Relaxed crystal structures

TiVMo (I4mm), relaxed in PBE:
{"group": "I4mm", "cell": {"a": 3.124, "c": 9.413}, "sites": [["Ti", "2a", 0, 0, 0], ["V", "2a", 0, 0, 0.6828], ["Mo", "2a", 0, 0, 0.3266]]}

ZrVMo (Imma), relaxed in PBE:
{"group": "Imma", "cell": {"a": 5.248, "b": 5.355, "c": 7.452}, "sites": [["Zr", "4e", 0, 0.25, 0.3749], ["V", "4a", 0, 0, 0], ["Mo", "4d", 0.25, 0.25, 0.75]]}

ZrVW (Imma), relaxed in PBE:
{"group": "Imma", "cell": {"a": 5.306, "b": 5.329, "c": 7.472}, "sites": [["Zr", "4e", 0, 0.25, 0.3749], ["V", "4a", 0, 0, 0], ["W", "4d", 0.25, 0.25, 0.75]]}

ScVRe (Imma), relaxed in PBE:
{"group": "Imma", "cell": {"a": 5.242, "b": 5.253, "c": 7.359}, "sites": [["Sc", "4e", 0, 0.25, 0.3768], ["V", "4a", 0, 0, 0], ["Re", "4d", 0.25, 0.25, 0.75]]}

HfVW (P3m1), relaxed in PBE:
{"group": "P3m1", "cell": {"a": 5.342, "c": 8.459}, "sites": [["Hf", "1b", "1/3", "2/3", 0.058], ["Hf", "1b", "1/3", "2/3", 0.4297], ["Hf", "1c", "2/3", "1/3", 0.5556], ["Hf", "1c", "2/3", "1/3", 0.9339], ["V", "1a", 0, 0, 0.0046], ["V", "3d", 0.8284, 0.1716, 0.2416], ["W", "1a", 0, 0, 0.4835], ["W", "3d", 0.1688, 0.8312, 0.747]]}
